Relaxed structures from a DFT study of Mg on Si's site at the 30° Shockley partial in Si (Fd-3m)

They can include metastable forms and reference structures, such as a clean host or a free molecule. Learned potentials proposed many of the starting structures, and made any amorphous part.

The defect in the dipole's cell (MgSi575, net moment 2 μB), relaxed in r2SCAN:
576
Lattice="20.5541 -18.8822 0.9265 19.5229 18.8822 -0.7957 0 0 15.3992" pbc="T T T"
Si 11.992 9.031 -0.318
Si 27.567 9.821 -0.266
Si 16.5 5.887 -0.151
Si 25.38 6.671 -0.168
Si 25.361 9.02 -0.182
Si 14.233 9.81 -0.206
Si 14.259 12.178 -0.189
Si 16.55 3.531 -0.083
Si 23.223 3.529 -0.061
Si 23.171 5.882 -0.12
Si 18.725 6.667 -0.122
Si 18.707 9.023 -0.141
Si 20.93 9.806 -0.135
Si 20.941 12.162 -0.11
Si 23.16 12.949 -0.134
Si 16.502 12.954 -0.124
Si 16.562 15.314 -0.056
Si 23.197 15.305 -0.072
Si 21.016 2.74 -0.04
Si 18.805 16.106 -0.026
Si 12.381 -0.412 0.139
Si 18.915 -0.399 0.084
Si 14.551 0.389 0.069
Si 21.121 0.386 0.066
Si 12.423 -2.78 0.265
Si 25.749 -2.748 0.267
Si 28.083 -6.664 0.409
Si 10.288 -6.038 0.433
Si 10.285 -3.729 0.434
Si 30.318 -5.842 0.512
Si 30.32 -3.453 0.46
Si 8.048 -6.729 0.552
Si 5.88 -2.772 0.666
Si 32.592 -2.717 0.814
Si 5.96 -0.392 0.842
Si 3.797 0.41 0.929
Si 39.555 -0.408 1.048
Si 37.362 0.399 1.093
Si 32.798 -0.369 1.237
Si 4.067 2.765 1.156
Si 6.335 3.53 1.24
Si 6.377 5.895 1.317
Si 33.111 3.607 1.427
Si 33.13 5.946 1.476
Si 8.626 6.647 1.518
Si 28.681 6.749 1.638
Si 28.679 9.079 1.646
Si 10.875 9.839 1.581
Si 9.19 -0.626 1.713
Si 10.951 2.694 1.68
Si 30.899 2.885 1.673
Si 13.136 5.88 1.681
Si 15.358 9.028 1.731
Si 13.174 3.516 1.763
Si 26.528 3.557 1.82
Si 19.841 5.881 1.813
Si 26.492 5.909 1.756
Si 15.368 6.666 1.757
Si 22.057 6.664 1.805
Si 22.037 9.017 1.788
Si 17.591 9.808 1.78
Si 24.252 9.8 1.752
Si 24.254 12.149 1.773
Si 17.61 12.167 1.803
Si 19.839 12.952 1.823
Si 17.678 2.743 1.866
Si 24.333 2.749 1.874
Si 19.894 3.526 1.874
Si 19.894 15.309 1.89
Si 22.118 16.106 1.876
Si 15.596 -0.4 2.042
Si 22.239 -0.402 2.003
Si 28.808 -0.379 1.993
Si 11.248 0.367 2.036
Si 17.801 0.391 2.006
Si 24.43 0.395 1.988
Si 17.967 -16.117 2.086
Si 20.192 -15.32 2.07
Si 20.239 -12.963 2.145
Si 20.173 -3.538 2.117
Si 15.725 -2.754 2.129
Si 22.389 -2.755 2.127
Si 15.82 -12.16 2.199
Si 22.469 -12.179 2.164
Si 15.82 -9.811 2.227
Si 22.485 -9.82 2.196
Si 18.036 -9.028 2.191
Si 24.717 -9.041 2.245
Si 18.012 -6.675 2.18
Si 24.705 -6.68 2.226
Si 13.57 -5.906 2.242
Si 20.229 -5.892 2.172
Si 13.527 -3.553 2.192
Si 26.896 -3.529 2.231
Si 11.386 -9.064 2.349
Si 26.936 -5.892 2.307
Si 9.172 -2.885 2.325
Si 29.12 -2.707 2.317
Si 30.875 0.619 2.256
Si 29.2 -9.853 2.404
Si 11.375 -6.726 2.37
Si 31.45 -6.661 2.466
Si 6.942 -5.955 2.496
Si 6.963 -3.617 2.541
Si 33.7 -5.906 2.651
Si 33.746 -3.541 2.718
Si 7.262 0.365 2.692
Si 36.016 -2.774 2.801
Si 2.73 -0.407 2.844
Si 0.543 0.399 2.887
Si 36.292 -0.418 3.007
Si 34.125 0.386 3.075
Si 7.479 2.706 3.148
Si 34.2 2.764 3.296
Si 32.025 6.717 3.422
Si 9.749 3.433 3.536
Si 9.753 5.824 3.477
Si 11.993 9.028 3.533
Si 29.789 3.723 3.564
Si 29.783 6.032 3.554
Si 11.988 6.648 3.579
Si 14.233 9.809 3.644
Si 27.572 9.83 3.594
Si 14.317 2.737 3.73
Si 27.649 2.773 3.735
Si 16.494 5.883 3.7
Si 23.174 5.887 3.733
Si 18.72 6.665 3.73
Si 25.382 6.683 3.687
Si 18.706 9.022 3.709
Si 25.363 9.031 3.671
Si 20.93 9.807 3.716
Si 14.258 12.177 3.661
Si 20.946 12.164 3.738
Si 16.499 12.951 3.73
Si 23.169 12.951 3.714
Si 21.017 2.743 3.812
Si 16.543 3.525 3.77
Si 23.223 3.534 3.793
Si 16.556 15.31 3.799
Si 23.219 15.308 3.774
Si 18.796 16.104 3.826
Si 18.94 -0.397 3.93
Si 25.517 -0.397 3.938
Si 21.136 0.39 3.92
Si 27.692 0.405 3.89
Si 21.281 -16.115 3.986
Si 16.884 -15.315 4.034
Si 23.522 -15.321 4.015
Si 19.052 -2.751 4.032
Si 12.227 -0.428 4.047
Si 14.44 0.387 3.951
Si 16.917 -12.958 4.105
Si 23.577 -12.962 4.092
Si 19.137 -12.173 4.08
Si 19.144 -9.816 4.112
Si 21.368 -9.034 4.118
Si 21.348 -6.677 4.105
Si 16.901 -5.893 4.106
Si 23.573 -5.898 4.136
Si 16.846 -3.541 4.055
Si 23.521 -3.542 4.074
Si 12.416 -2.774 4.123
Si 25.74 -2.746 4.119
Si 25.819 -12.187 4.159
Si 12.507 -9.834 4.244
Si 25.843 -9.82 4.183
Si 14.712 -9.03 4.162
Si 14.691 -6.681 4.155
Si 28.083 -9.04 4.301
Si 28.091 -6.66 4.256
Si 10.244 -5.914 4.292
Si 10.226 -3.553 4.299
Si 30.344 -3.452 4.296
Si 8.041 -6.711 4.41
Si 30.331 -5.84 4.353
Si 5.922 -2.793 4.51
Si 32.635 -2.737 4.64
Si 6.14 -0.43 4.63
Si 3.935 0.392 4.732
Si 30.938 0.614 4.724
Si 39.52 -0.41 4.927
Si 33 -0.404 4.972
Si 37.336 0.396 4.976
Si 4.086 2.756 4.996
Si 6.348 3.52 5.073
Si 33.136 3.612 5.246
Si 6.386 5.888 5.158
Si 33.14 5.949 5.32
Si 30.935 2.867 5.386
Si 8.632 6.646 5.363
Si 10.875 9.842 5.43
Si 10.922 2.68 5.545
Si 13.126 5.87 5.535
Si 28.688 6.738 5.509
Si 28.683 9.07 5.506
Si 13.158 3.502 5.618
Si 26.496 5.903 5.604
Si 15.361 6.66 5.609
Si 15.356 9.022 5.581
Si 22.035 9.018 5.64
Si 17.59 9.804 5.63
Si 24.25 9.8 5.607
Si 24.248 12.148 5.631
Si 28.996 -0.35 5.732
Si 17.681 2.745 5.715
Si 24.34 2.747 5.722
Si 19.896 3.529 5.725
Si 26.537 3.55 5.658
Si 19.841 5.883 5.664
Si 22.057 6.666 5.656
Si 17.613 12.163 5.652
Si 19.843 12.951 5.671
Si 19.899 15.308 5.734
Si 22.127 16.108 5.717
Si 17.821 0.393 5.835
Si 17.964 -16.117 5.94
Si 20.189 -15.317 5.925
Si 15.627 -0.401 5.852
Si 22.238 -0.402 5.866
Si 24.431 0.393 5.852
Si 20.238 -12.96 5.997
Si 15.826 -12.155 6.045
Si 22.467 -12.172 6.017
Si 22.487 -9.813 6.046
Si 18.038 -9.026 6.042
Si 18.012 -6.673 6.034
Si 20.229 -5.891 6.024
Si 13.533 -3.556 6.041
Si 20.173 -3.537 5.97
Si 15.73 -2.755 5.972
Si 22.388 -2.754 5.979
Si 11.091 0.348 5.987
Si 15.822 -9.807 6.077
Si 24.721 -9.032 6.096
Si 24.715 -6.669 6.074
Si 13.575 -5.909 6.085
Si 26.919 -3.508 6.073
Si 29.157 -2.687 6.146
Si 11.387 -9.067 6.174
Si 11.378 -6.731 6.172
Si 26.95 -5.877 6.151
Si 29.202 -9.853 6.252
Si 31.448 -6.657 6.317
Si 9.145 -2.874 6.305
Si 6.934 -5.955 6.36
Si 6.944 -3.619 6.426
Si 33.699 -5.909 6.504
Si 33.747 -3.546 6.574
Si 2.793 -0.405 6.643
Si 7.094 0.394 6.647
Si 36.01 -2.772 6.658
Si 0.605 0.399 6.697
Si 36.219 -0.409 6.881
Si 34.032 0.412 6.94
Si 9.143 -0.622 6.96
Si 7.449 2.724 7.018
Si 34.176 2.775 7.145
Si 9.745 5.831 7.331
Si 32.029 6.716 7.268
Si 9.733 3.442 7.392
Si 29.846 3.575 7.377
Si 29.822 5.925 7.382
Si 11.983 6.652 7.43
Si 11.991 9.032 7.383
Si 27.567 9.822 7.443
Si 25.382 6.67 7.535
Si 25.361 9.019 7.521
Si 14.234 9.807 7.493
Si 14.262 12.173 7.508
Si 14.329 2.736 7.577
Si 27.665 2.768 7.571
Si 16.548 3.533 7.619
Si 23.227 3.529 7.641
Si 16.498 5.889 7.551
Si 23.172 5.882 7.583
Si 18.723 6.669 7.581
Si 18.705 9.025 7.562
Si 20.929 9.808 7.568
Si 20.939 12.164 7.592
Si 16.504 12.951 7.577
Si 23.158 12.951 7.568
Si 16.566 15.31 7.646
Si 23.195 15.307 7.631
Si 25.628 -0.391 7.745
Si 27.839 0.419 7.668
Si 21.019 2.74 7.662
Si 18.808 16.106 7.672
Si 21.293 -16.115 7.83
Si 12.378 -0.412 7.842
Si 18.915 -0.398 7.79
Si 14.548 0.389 7.771
Si 21.121 0.386 7.776
Si 16.872 -15.317 7.885
Si 23.532 -15.322 7.856
Si 23.583 -12.963 7.935
Si 19.134 -12.173 7.931
Si 16.84 -3.538 7.906
Si 23.533 -3.534 7.919
Si 19.048 -2.751 7.883
Si 16.913 -12.96 7.955
Si 25.825 -12.192 8.004
Si 19.146 -9.816 7.962
Si 25.846 -9.823 8.03
Si 14.707 -9.033 8.013
Si 21.37 -9.031 7.968
Si 14.682 -6.684 8.008
Si 21.355 -6.674 7.954
Si 16.892 -5.892 7.957
Si 23.581 -5.892 7.983
Si 12.422 -2.78 7.966
Si 25.758 -2.742 7.96
Si 12.494 -9.82 8.093
Si 28.084 -9.039 8.149
Si 28.091 -6.658 8.105
Si 10.288 -6.037 8.136
Si 10.284 -3.728 8.136
Si 30.337 -3.442 8.146
Si 30.326 -5.834 8.204
Si 8.048 -6.728 8.258
Si 5.878 -2.77 8.37
Si 32.622 -2.743 8.493
Si 5.955 -0.39 8.545
Si 3.791 0.411 8.633
Si 39.584 -0.409 8.743
Si 32.931 -0.41 8.839
Si 37.403 0.398 8.777
Si 4.066 2.765 8.857
Si 6.334 3.531 8.94
Si 6.377 5.896 9.017
Si 33.124 3.601 9.112
Si 33.138 5.94 9.169
Si 8.626 6.649 9.218
Si 30.92 2.861 9.316
Si 28.703 6.708 9.321
Si 28.689 9.049 9.34
Si 10.874 9.846 9.281
Si 9.187 -0.625 9.415
Si 10.949 2.694 9.38
Si 13.135 5.881 9.381
Si 26.506 5.892 9.448
Si 15.356 9.031 9.435
Si 13.172 3.517 9.463
Si 26.555 3.538 9.505
Si 19.841 5.881 9.514
Si 15.366 6.669 9.459
Si 22.058 6.664 9.506
Si 22.037 9.017 9.489
Si 17.588 9.81 9.483
Si 24.253 9.799 9.453
Si 24.254 12.148 9.474
Si 17.606 12.17 9.508
Si 19.836 12.954 9.526
Si 30.998 0.577 9.631
Si 17.679 2.743 9.566
Si 24.355 2.743 9.565
Si 19.896 3.526 9.574
Si 19.889 15.311 9.594
Si 22.114 16.108 9.579
Si 15.595 -0.401 9.744
Si 22.28 -0.4 9.693
Si 28.894 -0.367 9.652
Si 11.246 0.368 9.737
Si 17.8 0.391 9.709
Si 24.49 0.39 9.663
Si 17.968 -16.117 9.784
Si 20.192 -15.318 9.77
Si 20.241 -12.961 9.845
Si 20.179 -3.535 9.816
Si 15.725 -2.755 9.829
Si 22.397 -2.753 9.824
Si 15.824 -12.159 9.896
Si 22.471 -12.177 9.864
Si 15.822 -9.81 9.926
Si 22.487 -9.817 9.895
Si 18.038 -9.027 9.89
Si 24.72 -9.038 9.944
Si 18.015 -6.674 9.879
Si 24.711 -6.675 9.923
Si 13.57 -5.909 9.942
Si 20.233 -5.89 9.87
Si 13.527 -3.555 9.892
Si 26.91 -3.521 9.922
Si 11.387 -9.07 10.048
Si 26.943 -5.885 10.002
Si 9.17 -2.885 10.027
Si 29.138 -2.699 10.006
Si 29.2 -9.85 10.103
Si 11.375 -6.731 10.07
Si 31.447 -6.651 10.168
Si 6.942 -5.955 10.2
Si 6.962 -3.617 10.244
Si 33.702 -5.912 10.35
Si 33.754 -3.55 10.412
Si 7.258 0.366 10.394
Si 36.021 -2.767 10.501
Si 2.723 -0.405 10.552
Si 0.533 0.399 10.599
Si 36.339 -0.415 10.689
Si 34.173 0.376 10.715
Si 7.478 2.707 10.848
Si 34.186 2.749 10.993
Si 32.029 6.699 11.118
Si 9.748 3.434 11.236
Si 9.752 5.826 11.177
Si 29.797 5.984 11.248
Si 11.991 9.033 11.233
Si 29.82 3.653 11.264
Si 11.987 6.651 11.278
Si 14.23 9.815 11.348
Si 27.58 9.811 11.286
Si 14.317 2.736 11.429
Si 27.659 2.76 11.436
Si 16.494 5.884 11.4
Si 23.181 5.882 11.428
Si 18.72 6.665 11.429
Si 25.392 6.672 11.378
Si 18.706 9.023 11.409
Si 25.367 9.023 11.367
Si 20.93 9.807 11.415
Si 14.252 12.185 11.368
Si 20.945 12.165 11.439
Si 16.494 12.957 11.434
Si 23.168 12.951 11.414
Si 21.026 2.741 11.507
Si 16.543 3.526 11.469
Si 23.234 3.527 11.484
Si 16.546 15.318 11.506
Si 23.217 15.309 11.475
Si 18.788 16.107 11.531
Si 18.954 -0.397 11.624
Si 25.569 -0.401 11.628
Si 21.157 0.388 11.606
Si 27.767 0.397 11.596
Si 21.278 -16.115 11.687
Si 16.872 -15.32 11.734
Si 23.519 -15.321 11.716
Si 19.056 -2.751 11.73
Si 12.226 -0.43 11.746
Si 14.438 0.386 11.65
Si 16.915 -12.962 11.804
Si 23.576 -12.962 11.792
Si 19.135 -12.174 11.779
Si 19.144 -9.817 11.811
Si 21.368 -9.033 11.817
Si 21.35 -6.676 11.804
Si 16.901 -5.895 11.805
Si 23.577 -5.897 11.833
Si 16.848 -3.542 11.753
Si 23.529 -3.539 11.77
Si 12.416 -2.776 11.822
Si 25.755 -2.75 11.815
Si 25.818 -12.187 11.859
Si 12.506 -9.847 11.942
Si 25.843 -9.819 11.883
Si 14.711 -9.036 11.861
Si 14.691 -6.685 11.854
Si 28.082 -9.038 12.001
Si 28.088 -6.657 11.956
Si 10.245 -5.918 11.991
Si 10.226 -3.557 11.998
Si 30.33 -3.437 12.005
Si 8.045 -6.725 12.106
Si 30.324 -5.831 12.058
Si 5.92 -2.791 12.21
Si 32.631 -2.755 12.333
Si 6.136 -0.429 12.332
Mg 30.85 0.549 12.257
Si 3.93 0.392 12.437
Si 33.179 -0.483 12.621
Si 39.497 -0.407 12.644
Si 37.303 0.396 12.696
Si 4.085 2.756 12.696
Si 6.347 3.521 12.774
Si 6.385 5.889 12.858
Si 33.114 3.59 12.954
Si 33.138 5.938 13.021
Si 8.631 6.647 13.063
Si 10.873 9.844 13.13
Si 10.923 2.68 13.244
Si 30.893 2.956 13.2
Si 13.126 5.87 13.234
Si 28.698 6.71 13.204
Si 28.687 9.05 13.201
Si 13.158 3.502 13.317
Si 26.497 5.898 13.303
Si 15.36 6.661 13.308
Si 15.355 9.024 13.281
Si 22.037 9.015 13.336
Si 17.589 9.805 13.33
Si 24.252 9.797 13.301
Si 24.25 12.145 13.327
Si 17.683 2.744 13.411
Si 24.342 2.745 13.42
Si 19.899 3.526 13.419
Si 26.54 3.545 13.355
Si 19.844 5.881 13.36
Si 22.061 6.663 13.351
Si 17.611 12.165 13.352
Si 19.841 12.952 13.37
Si 19.897 15.31 13.434
Si 22.125 16.108 13.417
Si 15.631 -0.402 13.548
Si 17.826 0.391 13.528
Si 24.453 0.391 13.539
Si 17.953 -16.117 13.641
Si 20.181 -15.319 13.625
Si 22.252 -0.402 13.557
Si 28.85 -0.369 13.598
Si 20.234 -12.962 13.698
Si 15.825 -12.159 13.745
Si 22.464 -12.176 13.716
Si 22.483 -9.817 13.746
Si 18.037 -9.027 13.741
Si 18.013 -6.674 13.733
Si 20.23 -5.892 13.723
Si 13.533 -3.559 13.74
Si 20.175 -3.537 13.668
Si 15.73 -2.756 13.67
Si 22.393 -2.755 13.675
Si 11.092 0.348 13.686
Si 15.821 -9.809 13.777
Si 24.716 -9.039 13.796
Si 24.706 -6.677 13.775
Si 13.575 -5.912 13.783
Si 26.906 -3.525 13.778
Si 11.387 -9.075 13.871
Si 11.379 -6.737 13.87
Si 26.939 -5.891 13.855
Si 29.138 -2.698 13.871
Si 29.2 -9.852 13.952
Si 31.441 -6.654 14.02
Si 9.145 -2.875 14.003
Si 6.936 -5.959 14.053
Si 6.945 -3.622 14.121
Si 33.687 -5.898 14.213
Si 33.73 -3.527 14.292
Si 2.784 -0.405 14.347
Si 7.097 0.395 14.345
Si 35.992 -2.762 14.365
Si 0.592 0.398 14.406
Si 36.142 -0.396 14.604
Si 9.146 -0.623 14.657
Si 33.92 0.426 14.69
Si 7.451 2.725 14.718
Si 34.16 2.783 14.858
Si 9.746 5.831 15.031
Si 32.023 6.711 14.97
Si 9.734 3.443 15.091
Si 29.804 5.953 15.121
Si 11.984 6.651 15.129
Si 29.804 3.607 15.151
Si 14.331 2.736 15.275
Si 27.63 2.779 15.295
Si 27.735 0.429 15.449
Si 21.29 -16.116 15.529
Si 25.554 -0.397 15.489
Si 16.864 -15.321 15.589
Si 23.53 -15.324 15.555
Si 23.58 -12.964 15.635
Si 19.13 -12.176 15.631
Si 16.84 -3.538 15.605
Si 23.525 -3.54 15.621
Si 19.048 -2.752 15.581
Si 16.908 -12.962 15.657
Si 25.823 -12.194 15.704
Si 19.143 -9.819 15.662
Si 25.843 -9.826 15.731
Si 14.706 -9.035 15.713
Si 21.367 -9.035 15.668
Si 14.681 -6.685 15.707
Si 21.35 -6.677 15.654
Si 16.892 -5.893 15.656
Si 23.575 -5.897 15.685
Si 12.492 -9.823 15.793
Si 28.081 -9.044 15.85
